Relaxed surfaces of InTaSe2 (P-6m2)

Miller indices refer to the conventional cell with roughly a = 3.4 Å, c = 9.3 Å. A slab's termination, or an adsorbate's site, needn't be the most stable one. Unless it was free, the lattice is the bulk crystal's, which may come from another functional.

A (0001) slab with N added as an adsorbate (In3NSe6Ta3), relaxed in RPBE with the first 6 atoms held:
13
Lattice="0 6.0446 0 -5.2348 3.0223 0 0 0 21.4096" pbc="T T F"
Se 0 0 6.204
Se -1.745 3.022 6.204
Se -3.49 6.045 6.204
Ta -3.49 2.015 7.866
Ta 0 2.015 7.866
Ta -1.745 5.037 7.866
Se -5.232 3.02 9.549
Se -1.745 3.026 9.549
Se -3.493 6.043 9.549
In -5.176 2.988 12.736
In -1.748 3.095 12.737
In -3.555 6.011 12.737
N -1.748 1.009 13.104

A (0001) slab with H added as an adsorbate (HIn3Se6Ta3), relaxed in r2SCAN with the first 6 atoms held:
13
Lattice="0 5.9494 0 -5.1523 2.9747 0 0 0 21.2311" pbc="T T F"
Se 0 0 6.203
Se -1.717 2.975 6.203
Se -3.435 5.949 6.203
Ta -3.435 1.983 7.851
Ta 0 1.983 7.851
Ta -1.717 4.958 7.851
Se -5.15 2.978 9.512
Se -1.72 2.971 9.512
Se -3.44 5.952 9.531
In -1.906 2.81 12.283
In -5.104 3.22 12.283
In -3.425 5.943 12.382
H -0.404 4.2 12.497

A (0001) slab with H added as an adsorbate (HIn3Se6Ta3), relaxed in r2SCAN with the first 6 atoms held:
13
Lattice="0 5.9494 0 -5.1523 2.9747 0 0 0 21.2311" pbc="T T F"
In 0 0 6.392
In -1.717 2.975 6.392
In -3.435 5.949 6.392
Se 0 0 9.214
Se -1.717 2.975 9.214
Se -3.435 5.949 9.214
Ta -0.011 1.989 10.886
Ta -1.714 4.961 10.869
Ta -3.436 7.928 10.869
Se -1.826 3.038 12.594
Se -0.002 5.893 12.553
Se -3.387 5.979 12.553
H -0.281 2.145 12.687

A (0001) slab with H added as an adsorbate (HIn3Se6Ta3), relaxed in r2SCAN with the first 6 atoms held:
13
Lattice="0 5.9494 0 -5.1523 2.9747 0 0 0 21.2311" pbc="T T F"
In 0 0 6.392
In -1.717 2.975 6.392
In -3.435 5.949 6.392
Se 0 0 9.214
Se -1.717 2.975 9.214
Se -3.435 5.949 9.214
H -1.717 0.992 10.893
Ta -3.425 1.977 10.902
Ta -0.01 1.977 10.902
Ta -1.717 4.969 10.902
Se -5.123 2.958 12.584
Se -1.717 3.008 12.584
Se -3.464 5.933 12.584

A (0001) slab with N added as an adsorbate (In3NSe6Ta3), relaxed in r2SCAN with the first 6 atoms held:
13
Lattice="0 5.9494 0 -5.1523 2.9747 0 0 0 21.2311" pbc="T T F"
Se 0 0 6.203
Se -1.717 2.975 6.203
Se -3.435 5.949 6.203
Ta -3.435 1.983 7.851
Ta 0 1.983 7.851
Ta -1.717 4.958 7.851
Se 0 0.003 9.516
Se -1.72 2.973 9.516
Se -3.432 5.948 9.516
In 0 0.091 12.46
In -1.789 2.937 12.46
In -3.363 5.912 12.46
N 0 3.973 12.777

A (0001) slab with CO added as an adsorbate (CIn3OSe6Ta3), relaxed in RPBE with the first 6 atoms held:
14
Lattice="0 6.0446 0 -5.2348 3.0223 0 0 0 21.4096" pbc="T T F"
Se 0 0 6.204
Se -1.745 3.022 6.204
Se -3.49 6.045 6.204
Ta -3.49 2.015 7.866
Ta 0 2.015 7.866
Ta -1.745 5.037 7.866
Se 0 0 9.543
Se -1.745 3.022 9.543
Se -3.49 6.045 9.543
In -1.746 3.027 12.444
In -3.486 6.045 12.444
In -0.007 6.032 12.445
C -5.064 3.325 16.846
O -4.53 4.268 17.2

A (0001) slab with CO added as an adsorbate (CIn3OSe6Ta3), relaxed in RPBE with the first 6 atoms held:
14
Lattice="0 6.0446 0 -5.2348 3.0223 0 0 0 21.4096" pbc="T T F"
In 0 0 6.433
In -1.745 3.022 6.433
In -3.49 6.045 6.433
Se 0 0 9.365
Se -1.745 3.022 9.365
Se -3.49 6.045 9.365
Ta -3.49 2.015 11.042
Ta 0 2.015 11.042
Ta -1.745 5.037 11.042
Se 0 0 12.708
Se -1.745 3.022 12.708
Se -3.49 6.045 12.708
C -3.475 3.187 17.017
O -3.239 4.302 16.985
